Relaxed point defects in AgGaTe2 (I-42d)

Each is one defect in a periodic cell, named by the atoms that it adds and removes. Nearby atoms may have rearranged, and its site needn't be the most stable one. Unless it was free, the lattice is the bulk crystal's, which may come from another functional.

One Ag vacancy (Ag15Ga16Te32), relaxed in r2SCAN+rVV10:
63
Lattice="-12.6531 0 0 0 -12.6531 0 18.9797 18.9797 12.0488" pbc="T T T"
Ga -9.536 -9.526 0.03
Ag -6.327 -6.327 0
Ag 0 -6.327 0.016
Ga -3.118 -3.128 0.03
Te -1.62 -1.416 1.326
Te 1.62 1.416 1.326
Te -8.043 -7.916 1.502
Te -1.688 -7.933 1.518
Te -4.61 -4.738 1.502
Te 1.688 -4.72 1.518
Te -8.013 -1.588 1.509
Te -4.64 1.588 1.509
Ag -0.086 -3.06 2.912
Ag 0.086 3.06 2.912
Ga -3.143 -6.325 3.012
Ga 3.143 -6.328 3.012
Ag -6.325 -3.176 3.018
Ga -3.139 -0.042 2.958
Ga 3.139 0.042 2.958
Ag -6.328 3.176 3.018
Te 4.74 -4.87 4.526
Te -1.555 -4.827 4.496
Te -4.733 -1.472 4.514
Te 1.581 -1.466 4.485
Te -1.581 1.466 4.485
Te 4.733 1.472 4.514
Te 1.555 4.827 4.496
Te -4.74 4.87 4.526
Ag 3.144 -3.158 6.015
Ga 0 0 5.995
Ga 6.327 0 6.024
Ag -3.144 3.158 6.015
Ag 3.168 3.182 6.034
Ga 0 6.327 6.024
Ag 9.485 9.471 6.034
Ga 6.327 6.327 6.054
Te 1.456 1.587 7.523
Te 7.798 1.594 7.535
Te 4.855 11.06 7.535
Te 11.197 11.066 7.523
Te 4.861 4.745 7.564
Te 11.153 4.771 7.553
Te 1.5 7.882 7.553
Te 7.793 7.908 7.564
Ga 12.651 3.184 9.037
Ga 12.655 9.47 9.037
Ag 3.151 12.651 9.031
Ag 9.502 12.655 9.031
Ga 6.369 3.187 9.091
Ag 9.387 6.241 9.137
Ag 3.266 6.412 9.137
Ga 6.284 9.466 9.091
Te 14.26 4.639 10.531
Te 11.047 8.014 10.531
Te 14.242 10.937 10.546
Te 7.915 10.967 10.54
Te 4.738 14.339 10.54
Te 11.064 14.37 10.546
Te 7.743 4.707 10.723
Te 4.91 7.946 10.723
Ag 12.653 6.327 12.033
Ga 15.852 9.444 12.018
Ga 9.454 15.862 12.018
